Relaxed structures from a DFT study of Ga on Ru's site at the top of the slip by 1/3[-12-10] on (10-10) in Ru (P63/mmc)

They can include metastable forms and reference structures, such as a clean host or a free molecule. Learned potentials proposed many of the starting structures, and made any amorphous part.

A guest at one site (GaRu143), relaxed in r2SCAN with the slip held:
144
Lattice="5.4086 -8.5252 0 5.4086 8.5252 0 0.2704 0 21.2724" pbc="T T T"
Ru 5.407 -5.328 0.716
Ru 2.704 -1.066 0.713
Ru 5.41 -1.065 0.716
Ru 8.113 -1.064 0.717
Ru 2.704 3.197 0.713
Ru 5.41 3.196 0.716
Ru 8.113 3.195 0.717
Ru 5.407 7.46 0.716
Ru 4.056 -3.198 1.494
Ru 6.761 -3.196 1.494
Ru 1.349 1.066 1.492
Ru 4.06 1.066 1.493
Ru 6.761 1.066 1.497
Ru 9.465 1.066 1.498
Ru 4.056 5.329 1.494
Ru 6.761 5.328 1.494
Ru 6.761 -5.327 3.047
Ru 1.352 -1.067 3.047
Ru 4.056 -1.067 3.047
Ru 4.056 3.199 3.047
Ru 4.058 -5.329 3.05
Ru 6.759 -1.065 3.05
Ru 9.467 -1.065 3.05
Ru 6.759 3.196 3.05
Ru 5.415 -7.46 3.849
Ru 2.705 -3.196 3.832
Ru 5.409 -3.197 3.834
Ru 8.113 -3.198 3.832
Ru 2.703 1.066 3.829
Ru 5.404 1.066 3.848
Ru 8.112 1.066 3.839
Ru 5.409 5.329 3.834
Ru 5.409 -5.33 5.404
Ru 2.704 -1.062 5.396
Ru 5.409 -1.064 5.406
Ru 8.113 -1.076 5.408
Ru 2.704 3.193 5.396
Ru 5.409 3.196 5.406
Ru 8.113 3.208 5.408
Ru 5.409 7.461 5.404
Ru 4.061 -3.202 6.195
Ru 6.758 -3.191 6.193
Ru 1.353 1.066 6.176
Ru 4.056 1.066 6.159
Ru 6.756 1.066 6.212
Ru 9.464 1.066 6.204
Ru 4.062 5.334 6.195
Ru 6.758 5.322 6.193
Ru 4.061 -5.325 7.678
Ru 6.781 -5.291 7.665
Ru 1.372 -1.103 7.665
Ru 4.034 -1.099 7.67
Ru 6.758 -1.071 7.676
Ru 9.47 -1.068 7.678
Ru 4.034 3.23 7.67
Ru 6.758 3.202 7.676
Ru 5.387 -7.46 8.583
Ru 2.707 -3.214 8.574
Ru 5.413 -3.189 8.581
Ru 8.116 -3.18 8.574
Ga 2.706 1.066 8.561
Ru 5.414 1.066 8.592
Ru 8.113 1.066 8.559
Ru 5.413 5.32 8.581
Ru 4.323 -5.342 10.234
Ru 7.013 -5.296 10.211
Ru 1.604 -1.098 10.211
Ru 4.349 -1.101 10.235
Ru 7.031 -1.062 10.236
Ru 9.732 -1.052 10.234
Ru 4.349 3.232 10.235
Ru 7.031 3.193 10.236
Ru 5.683 -7.46 11.13
Ru 2.973 -3.204 11.128
Ru 5.677 -3.207 11.127
Ru 8.382 -3.19 11.128
Ru 2.981 1.066 11.092
Ru 5.682 1.066 11.13
Ru 8.377 1.066 11.126
Ru 5.677 5.338 11.127
Ru 5.676 -5.33 12.608
Ru 2.976 -1.073 12.579
Ru 5.683 -1.067 12.603
Ru 8.382 -1.064 12.599
Ru 2.976 3.204 12.579
Ru 5.683 3.199 12.603
Ru 8.382 3.196 12.599
Ru 5.676 7.462 12.608
Ru 4.324 -3.196 13.396
Ru 7.034 -3.2 13.395
Ru 1.627 1.066 13.379
Ru 4.323 1.066 13.377
Ru 7.032 1.066 13.396
Ru 9.735 1.066 13.389
Ru 4.324 5.328 13.396
Ru 7.034 5.331 13.395
Ru 4.327 -5.33 14.964
Ru 7.034 -5.33 14.962
Ru 1.625 -1.064 14.962
Ru 4.324 -1.064 14.961
Ru 7.032 -1.064 14.966
Ru 9.735 -1.063 14.964
Ru 4.324 3.196 14.961
Ru 7.032 3.196 14.966
Ru 5.682 -7.46 15.743
Ru 2.975 -3.197 15.747
Ru 5.679 -3.196 15.745
Ru 8.383 -3.197 15.747
Ru 2.974 1.066 15.745
Ru 5.677 1.066 15.742
Ru 8.383 1.066 15.749
Ru 5.679 5.328 15.745
Ru 5.678 -5.328 17.299
Ru 2.975 -1.065 17.3
Ru 5.679 -1.066 17.299
Ru 8.383 -1.066 17.302
Ru 2.975 3.197 17.3
Ru 5.679 3.197 17.299
Ru 8.383 3.197 17.302
Ru 5.678 7.459 17.299
Ru 4.327 -3.197 18.082
Ru 7.031 -3.197 18.082
Ru 1.622 1.066 18.079
Ru 4.328 1.066 18.08
Ru 7.03 1.066 18.082
Ru 9.736 1.066 18.082
Ru 4.327 5.328 18.082
Ru 7.031 5.328 18.082
Ru 4.328 -5.328 19.646
Ru 7.032 -5.329 19.646
Ru 1.623 -1.065 19.646
Ru 4.326 -1.066 19.645
Ru 7.03 -1.065 19.647
Ru 9.736 -1.065 19.646
Ru 4.326 3.197 19.645
Ru 7.03 3.197 19.647
Ru 5.681 -7.46 20.422
Ru 2.975 -3.197 20.421
Ru 5.679 -3.197 20.421
Ru 8.384 -3.197 20.421
Ru 2.975 1.066 20.421
Ru 5.677 1.066 20.422
Ru 8.383 1.066 20.42
Ru 5.679 5.328 20.421

A guest at one site (GaRu143), relaxed in r2SCAN with the slip held:
144
Lattice="5.4086 -8.5252 0 5.4086 8.5252 0 0.2704 0 21.2724" pbc="T T T"
Ru 5.408 -5.328 0.712
Ru 2.704 -1.067 0.715
Ru 5.408 -1.065 0.714
Ru 8.113 -1.065 0.715
Ru 2.706 3.197 0.713
Ru 5.409 3.197 0.716
Ru 8.112 3.197 0.717
Ru 5.408 7.459 0.714
Ru 4.055 -3.199 1.497
Ru 6.761 -3.198 1.496
Ru 1.352 1.066 1.496
Ru 4.058 1.067 1.496
Ru 6.76 1.067 1.497
Ru 9.464 1.068 1.497
Ru 4.058 5.327 1.496
Ru 6.76 5.327 1.497
Ru 1.353 -1.066 3.05
Ru 6.761 -1.066 3.05
Ru 6.76 3.197 3.047
Ru 4.069 -5.328 3.065
Ru 6.76 -5.328 3.059
Ru 4.056 -1.066 3.05
Ru 9.465 -1.066 3.05
Ru 4.043 3.197 3.065
Ru 5.409 -7.463 3.832
Ru 2.706 -3.199 3.832
Ru 5.409 -3.194 3.832
Ru 8.111 -3.192 3.835
Ru 2.703 1.061 3.835
Ru 5.407 1.067 3.832
Ru 8.114 1.068 3.832
Ru 5.407 5.326 3.832
Ru 5.386 -5.328 5.386
Ru 2.71 -1.075 5.402
Ru 5.403 -1.06 5.398
Ru 8.118 -1.056 5.402
Ru 2.73 3.197 5.377
Ru 5.408 3.197 5.413
Ru 8.109 3.197 5.407
Ru 5.403 7.454 5.398
Ru 4.058 -3.198 6.201
Ru 6.763 -3.17 6.202
Ru 1.354 1.039 6.202
Ru 4.055 1.065 6.196
Ru 6.759 1.061 6.199
Ru 9.466 1.067 6.201
Ru 4.055 5.329 6.196
Ru 6.759 5.333 6.199
Ru 4.048 -5.328 7.684
Ga 6.75 -5.328 7.703
Ru 1.352 -1.059 7.678
Ru 4.07 -1.066 7.671
Ru 6.76 -1.072 7.678
Ru 9.479 -1.065 7.671
Ru 4.046 3.197 7.682
Ru 6.764 3.197 7.671
Ru 5.39 -7.495 8.586
Ru 2.7 -3.18 8.56
Ru 5.39 -3.161 8.586
Ru 8.14 -3.127 8.566
Ru 2.732 0.995 8.566
Ru 8.108 1.049 8.56
Ru 5.404 1.07 8.566
Ru 5.404 5.324 8.566
Ru 4.33 -5.328 10.232
Ru 7.03 -5.328 10.235
Ru 1.617 -1.075 10.23
Ru 4.326 -1.074 10.227
Ru 7.025 -1.057 10.23
Ru 9.734 -1.057 10.227
Ru 4.336 3.197 10.235
Ru 7.035 3.197 10.228
Ru 5.678 -7.456 11.126
Ru 2.976 -3.2 11.122
Ru 5.678 -3.2 11.126
Ru 8.385 -3.201 11.116
Ru 2.976 1.07 11.116
Ru 5.677 1.07 11.123
Ru 8.384 1.069 11.122
Ru 5.677 5.324 11.123
Ru 5.678 -5.328 12.597
Ru 2.974 -1.065 12.59
Ru 5.68 -1.066 12.594
Ru 8.382 -1.066 12.59
Ru 2.973 3.197 12.577
Ru 5.682 3.197 12.6
Ru 8.383 3.197 12.595
Ru 5.68 7.46 12.594
Ru 4.326 -3.195 13.391
Ru 7.033 -3.196 13.392
Ru 1.624 1.065 13.392
Ru 4.325 1.066 13.388
Ru 7.032 1.064 13.391
Ru 9.735 1.064 13.391
Ru 4.325 5.328 13.388
Ru 7.032 5.33 13.391
Ru 4.328 -5.328 14.964
Ru 7.031 -5.328 14.964
Ru 1.623 -1.066 14.962
Ru 4.327 -1.065 14.961
Ru 7.031 -1.065 14.962
Ru 9.735 -1.067 14.961
Ru 4.324 3.197 14.962
Ru 7.033 3.197 14.962
Ru 5.68 -7.46 15.745
Ru 2.975 -3.197 15.747
Ru 5.68 -3.196 15.745
Ru 8.383 -3.197 15.746
Ru 2.974 1.066 15.746
Ru 5.678 1.067 15.746
Ru 8.384 1.065 15.747
Ru 5.678 5.327 15.746
Ru 5.679 -5.328 17.298
Ru 2.974 -1.066 17.3
Ru 5.68 -1.065 17.3
Ru 8.383 -1.066 17.3
Ru 2.975 3.197 17.298
Ru 5.679 3.197 17.301
Ru 8.383 3.197 17.301
Ru 5.68 7.459 17.3
Ru 4.326 -3.197 18.081
Ru 7.031 -3.196 18.08
Ru 1.623 1.065 18.08
Ru 4.327 1.066 18.081
Ru 7.031 1.066 18.079
Ru 9.735 1.066 18.081
Ru 4.327 5.328 18.081
Ru 7.031 5.328 18.079
Ru 4.331 -5.328 19.649
Ru 7.031 -5.328 19.647
Ru 1.623 -1.067 19.644
Ru 4.327 -1.066 19.647
Ru 7.031 -1.065 19.644
Ru 9.736 -1.066 19.647
Ru 4.323 3.197 19.649
Ru 7.031 3.197 19.644
Ru 5.68 -7.461 20.42
Ru 2.976 -3.198 20.423
Ru 5.68 -3.196 20.42
Ru 8.382 -3.196 20.421
Ru 2.973 1.065 20.421
Ru 5.678 1.066 20.423
Ru 8.385 1.066 20.423
Ru 5.678 5.328 20.423

A guest at one site (GaRu143), relaxed in r2SCAN with the slip held:
144
Lattice="5.4086 -8.5252 0 5.4086 8.5252 0 0.2704 0 21.2724" pbc="T T T"
Ru 5.409 -5.327 0.714
Ru 2.704 -1.067 0.715
Ru 5.408 -1.064 0.714
Ru 8.114 -1.064 0.715
Ru 2.704 3.199 0.715
Ru 5.408 3.195 0.714
Ru 8.114 3.196 0.715
Ru 5.409 7.458 0.714
Ru 4.057 -3.197 1.492
Ru 6.76 -3.199 1.498
Ru 1.352 1.066 1.496
Ru 4.052 1.066 1.512
Ru 6.761 1.066 1.498
Ru 9.47 1.066 1.511
Ru 4.057 5.328 1.492
Ru 6.76 5.331 1.498
Ru 4.055 -5.326 3.045
Ru 6.76 -5.331 3.048
Ru 1.352 -1.063 3.048
Ru 4.058 -1.068 3.046
Ru 9.464 -1.067 3.045
Ru 4.058 3.199 3.046
Ru 6.761 -1.069 3.051
Ru 6.761 3.2 3.051
Ru 5.401 -7.46 3.811
Ru 2.707 -3.202 3.827
Ru 5.406 -3.192 3.828
Ru 8.115 -3.192 3.827
Ru 2.712 1.066 3.81
Ru 5.403 1.066 3.84
Ru 8.119 1.066 3.839
Ru 5.406 5.323 3.828
Ru 5.401 -5.301 5.405
Ru 2.713 -1.095 5.406
Ru 5.409 -1.073 5.408
Ru 8.112 -1.073 5.406
Ru 2.713 3.226 5.406
Ru 5.409 3.204 5.408
Ru 8.112 3.204 5.406
Ru 5.401 7.432 5.405
Ru 4.054 -3.198 6.202
Ru 6.759 -3.208 6.194
Ga 1.357 1.066 6.155
Ru 4.089 1.066 6.216
Ru 6.762 1.066 6.202
Ru 9.434 1.066 6.217
Ru 4.054 5.329 6.202
Ru 6.759 5.34 6.194
Ru 4.058 -5.323 7.676
Ru 6.761 -5.301 7.678
Ru 1.352 -1.093 7.678
Ru 4.052 -1.074 7.676
Ru 6.763 -1.073 7.675
Ru 9.467 -1.07 7.676
Ru 4.052 3.206 7.676
Ru 6.763 3.204 7.675
Ru 5.454 -7.46 8.576
Ru 2.697 -3.209 8.57
Ru 5.401 -3.178 8.564
Ru 8.106 -3.185 8.57
Ru 2.68 1.066 8.575
Ru 5.421 1.066 8.571
Ru 8.109 1.066 8.573
Ru 5.401 5.31 8.564
Ru 7.032 -5.376 10.234
Ru 4.32 -5.303 10.232
Ru 4.332 -1.082 10.236
Ru 7.032 -1.052 10.231
Ru 9.729 -1.091 10.232
Ru 1.624 -1.018 10.234
Ru 4.332 3.213 10.236
Ru 7.032 3.184 10.231
Ru 5.65 -7.46 11.127
Ru 2.966 -3.197 11.122
Ru 5.691 -3.2 11.12
Ru 8.375 -3.197 11.122
Ru 2.998 1.066 11.109
Ru 5.671 1.066 11.125
Ru 8.389 1.066 11.122
Ru 5.691 5.331 11.12
Ru 5.676 -5.329 12.594
Ru 2.978 -1.065 12.592
Ru 5.678 -1.066 12.598
Ru 8.384 -1.066 12.6
Ru 2.978 3.196 12.592
Ru 5.678 3.197 12.598
Ru 8.384 3.197 12.6
Ru 5.676 7.46 12.594
Ru 4.328 -3.198 13.389
Ru 7.032 -3.198 13.393
Ru 1.621 1.066 13.377
Ru 4.329 1.066 13.4
Ru 7.03 1.066 13.389
Ru 9.731 1.066 13.401
Ru 4.328 5.329 13.389
Ru 7.032 5.329 13.393
Ru 4.326 -5.327 14.964
Ru 7.031 -5.329 14.961
Ru 1.623 -1.065 14.961
Ru 4.327 -1.066 14.963
Ru 7.031 -1.067 14.965
Ru 9.735 -1.067 14.964
Ru 4.327 3.198 14.963
Ru 7.031 3.198 14.965
Ru 5.679 -7.46 15.744
Ru 2.975 -3.196 15.746
Ru 5.679 -3.197 15.747
Ru 8.383 -3.198 15.746
Ru 2.974 1.066 15.745
Ru 5.678 1.066 15.746
Ru 8.383 1.066 15.747
Ru 5.679 5.328 15.747
Ru 5.679 -5.329 17.299
Ru 2.975 -1.066 17.299
Ru 5.679 -1.066 17.3
Ru 8.384 -1.066 17.3
Ru 2.975 3.197 17.299
Ru 5.679 3.197 17.3
Ru 8.384 3.197 17.3
Ru 5.679 7.46 17.299
Ru 4.327 -3.197 18.081
Ru 7.031 -3.198 18.079
Ru 1.622 1.066 18.08
Ru 4.325 1.066 18.081
Ru 7.031 1.066 18.081
Ru 9.737 1.066 18.081
Ru 4.327 5.328 18.081
Ru 7.031 5.33 18.079
Ru 4.327 -5.329 19.647
Ru 7.031 -5.328 19.645
Ru 1.623 -1.066 19.645
Ru 4.327 -1.065 19.647
Ru 7.031 -1.066 19.647
Ru 9.736 -1.065 19.647
Ru 4.327 3.196 19.647
Ru 7.031 3.197 19.647
Ru 5.679 -7.46 20.42
Ru 2.975 -3.197 20.419
Ru 5.679 -3.197 20.42
Ru 8.384 -3.196 20.419
Ru 2.975 1.066 20.42
Ru 5.68 1.066 20.421
Ru 8.382 1.066 20.422
Ru 5.679 5.328 20.42

A guest at one site (GaRu143), relaxed in r2SCAN with the slip held:
144
Lattice="5.4086 -8.5252 0 5.4086 8.5252 0 0.2704 0 21.2724" pbc="T T T"
Ru 5.382 -5.328 0.707
Ru 2.704 -1.055 0.716
Ru 5.409 -1.066 0.71
Ru 8.113 -1.076 0.716
Ga 2.704 3.197 0.712
Ru 5.435 3.197 0.706
Ru 8.113 3.197 0.719
Ru 5.409 7.46 0.71
Ru 4.054 -3.193 1.497
Ru 6.759 -3.167 1.5
Ru 1.351 1.036 1.5
Ru 4.058 1.036 1.499
Ru 6.763 1.062 1.497
Ru 9.463 1.062 1.497
Ru 6.763 5.332 1.497
Ru 4.058 5.358 1.499
Ru 4.057 -5.328 3.05
Ru 6.758 -5.328 3.071
Ru 1.352 -1.073 3.055
Ru 4.056 -1.073 3.055
Ru 6.761 -1.058 3.055
Ru 9.465 -1.058 3.055
Ru 4.059 3.197 3.07
Ru 6.761 3.197 3.051
Ru 5.407 -7.461 3.837
Ru 2.704 -3.19 3.834
Ru 5.407 -3.195 3.837
Ru 8.113 -3.199 3.833
Ru 2.704 1.067 3.833
Ru 5.41 1.064 3.837
Ru 8.113 1.059 3.834
Ru 5.41 5.33 3.837
Ru 5.416 -5.328 5.39
Ru 2.704 -1.063 5.405
Ru 5.408 -1.066 5.409
Ru 8.113 -1.069 5.405
Ru 2.704 3.197 5.408
Ru 5.401 3.197 5.391
Ru 8.113 3.197 5.403
Ru 5.408 7.46 5.409
Ru 4.058 -3.197 6.204
Ru 6.76 -3.197 6.203
Ru 1.351 1.066 6.203
Ru 4.058 1.066 6.204
Ru 6.759 1.066 6.204
Ru 9.466 1.065 6.204
Ru 4.058 5.328 6.204
Ru 6.759 5.328 6.204
Ru 4.057 -5.328 7.673
Ru 6.76 -5.328 7.676
Ru 1.353 -1.065 7.677
Ru 4.056 -1.065 7.677
Ru 6.761 -1.066 7.677
Ru 9.464 -1.066 7.677
Ru 4.057 3.197 7.676
Ru 6.762 3.197 7.673
Ru 5.408 -7.457 8.563
Ru 2.705 -3.198 8.564
Ru 5.408 -3.199 8.563
Ru 8.112 -3.198 8.566
Ru 2.704 1.066 8.566
Ru 5.409 1.069 8.564
Ru 8.113 1.067 8.564
Ru 5.409 5.325 8.564
Ru 4.328 -5.328 10.232
Ru 7.029 -5.328 10.231
Ru 1.622 -1.065 10.234
Ru 4.328 -1.066 10.233
Ru 7.031 -1.066 10.234
Ru 9.736 -1.066 10.233
Ru 4.328 3.197 10.231
Ru 7.029 3.197 10.232
Ru 5.678 -7.46 11.121
Ru 2.975 -3.197 11.119
Ru 5.678 -3.197 11.121
Ru 8.384 -3.198 11.121
Ru 2.975 1.067 11.121
Ru 5.679 1.066 11.121
Ru 8.383 1.066 11.119
Ru 5.679 5.328 11.121
Ru 5.68 -5.328 12.595
Ru 2.975 -1.065 12.593
Ru 5.679 -1.066 12.595
Ru 8.384 -1.066 12.593
Ru 2.975 3.197 12.595
Ru 5.678 3.197 12.596
Ru 8.383 3.197 12.593
Ru 5.679 7.46 12.595
Ru 4.327 -3.197 13.39
Ru 7.032 -3.196 13.388
Ru 1.623 1.065 13.388
Ru 4.326 1.065 13.389
Ru 7.031 1.065 13.39
Ru 9.736 1.066 13.39
Ru 4.326 5.329 13.389
Ru 7.031 5.329 13.39
Ru 4.326 -5.328 14.963
Ru 7.032 -5.328 14.96
Ru 1.623 -1.067 14.962
Ru 4.327 -1.067 14.962
Ru 7.031 -1.064 14.962
Ru 9.735 -1.064 14.962
Ru 4.325 3.197 14.96
Ru 7.032 3.197 14.962
Ru 5.678 -7.457 15.746
Ru 2.975 -3.199 15.745
Ru 5.678 -3.199 15.746
Ru 8.383 -3.197 15.744
Ru 2.975 1.065 15.744
Ru 5.68 1.068 15.746
Ru 8.383 1.068 15.745
Ru 5.68 5.326 15.746
Ru 5.688 -5.328 17.316
Ru 2.975 -1.066 17.296
Ru 5.679 -1.066 17.297
Ru 8.383 -1.065 17.296
Ru 2.975 3.197 17.301
Ru 5.67 3.197 17.316
Ru 8.383 3.197 17.292
Ru 5.679 7.459 17.297
Ru 4.328 -3.198 18.079
Ru 7.031 -3.193 18.078
Ru 1.623 1.062 18.078
Ru 4.327 1.062 18.078
Ru 7.03 1.066 18.079
Ru 9.736 1.067 18.079
Ru 4.327 5.332 18.078
Ru 7.03 5.328 18.079
Ru 4.328 -5.328 19.646
Ru 7.011 -5.328 19.631
Ru 1.618 -1.075 19.643
Ru 4.331 -1.075 19.643
Ru 7.027 -1.057 19.643
Ru 9.74 -1.057 19.643
Ru 4.348 3.197 19.63
Ru 7.03 3.197 19.646
Ru 5.679 -7.466 20.423
Ru 2.975 -3.193 20.421
Ru 5.679 -3.19 20.423
Ru 8.383 -3.165 20.421
Ru 2.975 1.034 20.421
Ru 5.679 1.059 20.423
Ru 8.383 1.062 20.421
Ru 5.679 5.335 20.423

A guest at one site (GaRu143), relaxed in r2SCAN with the slip held:
144
Lattice="5.4086 -8.5252 0 5.4086 8.5252 0 0.2704 0 21.2724" pbc="T T T"
Ru 5.403 -5.328 0.74
Ru 2.706 -1.072 0.72
Ru 5.407 -1.06 0.72
Ru 8.115 -1.06 0.72
Ru 2.71 3.197 0.739
Ru 5.407 3.197 0.714
Ru 8.115 3.197 0.714
Ru 5.407 7.454 0.72
Ru 4.055 -3.195 1.501
Ru 6.761 -3.198 1.495
Ru 1.352 1.067 1.495
Ru 4.058 1.064 1.501
Ru 6.76 1.06 1.498
Ru 9.464 1.064 1.501
Ru 4.058 5.33 1.501
Ru 6.76 5.334 1.498
Ru 4.064 -5.328 3.035
Ru 1.352 -1.061 3.049
Ru 6.761 -1.07 3.049
Ru 4.049 3.197 3.034
Ru 6.761 -5.328 3.052
Ru 4.057 -1.066 3.053
Ru 9.465 -1.065 3.053
Ru 6.761 3.197 3.052
Ru 5.408 -7.461 3.835
Ru 2.705 -3.198 3.834
Ru 5.408 -3.196 3.835
Ru 8.113 -3.196 3.835
Ru 2.704 1.064 3.835
Ru 5.407 1.067 3.833
Ru 8.114 1.067 3.834
Ru 5.407 5.327 3.833
Ru 5.407 -5.328 5.41
Ru 2.705 -1.066 5.408
Ru 5.408 -1.065 5.408
Ru 8.113 -1.065 5.408
Ru 2.706 3.197 5.409
Ru 5.411 3.197 5.406
Ru 8.11 3.197 5.408
Ru 5.408 7.459 5.408
Ru 4.057 -3.197 6.202
Ru 6.761 -3.197 6.202
Ru 1.352 1.065 6.202
Ru 4.056 1.066 6.202
Ru 6.761 1.065 6.199
Ru 9.465 1.066 6.202
Ru 4.056 5.328 6.202
Ru 6.761 5.329 6.199
Ru 4.056 -5.328 7.676
Ru 6.761 -5.328 7.674
Ru 1.353 -1.064 7.677
Ru 4.057 -1.065 7.677
Ru 6.761 -1.067 7.677
Ru 9.465 -1.066 7.677
Ru 4.057 3.197 7.675
Ru 6.76 3.197 7.676
Ru 5.409 -7.459 8.564
Ru 2.705 -3.198 8.564
Ru 5.409 -3.197 8.564
Ru 8.112 -3.198 8.565
Ru 2.703 1.067 8.565
Ru 5.408 1.066 8.565
Ru 8.113 1.066 8.564
Ru 5.408 5.328 8.565
Ru 4.328 -5.328 10.234
Ru 7.032 -5.328 10.233
Ru 1.622 -1.066 10.231
Ru 4.327 -1.066 10.232
Ru 7.03 -1.065 10.231
Ru 9.735 -1.065 10.232
Ru 4.326 3.197 10.233
Ru 7.032 3.197 10.23
Ru 5.679 -7.46 11.12
Ru 2.975 -3.197 11.12
Ru 5.679 -3.196 11.12
Ru 8.384 -3.196 11.12
Ru 2.975 1.065 11.12
Ru 5.679 1.065 11.12
Ru 8.384 1.066 11.12
Ru 5.679 5.329 11.12
Ru 5.681 -5.328 12.592
Ru 2.975 -1.066 12.593
Ru 5.679 -1.065 12.594
Ru 8.383 -1.065 12.593
Ru 2.973 3.197 12.591
Ru 5.683 3.197 12.594
Ru 8.379 3.197 12.596
Ru 5.679 7.459 12.594
Ru 4.326 -3.2 13.39
Ru 7.031 -3.197 13.389
Ru 1.622 1.065 13.389
Ru 4.328 1.068 13.39
Ru 7.031 1.066 13.389
Ru 9.734 1.068 13.39
Ru 4.328 5.325 13.39
Ru 7.031 5.328 13.389
Ru 4.338 -5.328 14.978
Ru 7.031 -5.328 14.966
Ru 1.623 -1.067 14.959
Ru 4.327 -1.065 14.959
Ru 7.031 -1.065 14.959
Ru 9.735 -1.066 14.959
Ru 4.316 3.197 14.978
Ru 7.031 3.197 14.954
Ru 5.679 -7.464 15.744
Ru 2.975 -3.198 15.744
Ru 5.679 -3.193 15.744
Ru 8.383 -3.193 15.744
Ru 2.974 1.061 15.744
Ru 5.678 1.066 15.744
Ru 8.384 1.067 15.744
Ru 5.678 5.328 15.744
Ru 5.659 -5.328 17.284
Ru 2.98 -1.075 17.295
Ru 5.673 -1.056 17.295
Ru 8.389 -1.056 17.295
Ru 2.994 3.197 17.283
Ru 5.677 3.197 17.299
Ru 8.385 3.197 17.299
Ru 5.673 7.45 17.295
Ru 4.326 -3.19 18.082
Ru 7.031 -3.163 18.078
Ru 1.623 1.032 18.078
Ru 4.327 1.059 18.082
Ru 7.031 1.062 18.081
Ru 9.735 1.059 18.082
Ru 4.327 5.335 18.082
Ru 7.031 5.332 18.081
Ru 4.299 -5.328 19.637
Ga 7.031 -5.328 19.639
Ru 1.623 -1.054 19.647
Ru 4.327 -1.066 19.641
Ru 7.031 -1.077 19.647
Ru 9.735 -1.066 19.641
Ru 4.355 3.197 19.637
Ru 7.031 3.197 19.65
Ru 5.677 -7.486 20.425
Ru 2.972 -3.192 20.421
Ru 5.677 -3.17 20.425
Ru 8.385 -3.17 20.425
Ru 2.976 1.038 20.425
Ru 5.682 1.061 20.422
Ru 8.38 1.06 20.421
Ru 5.682 5.333 20.422
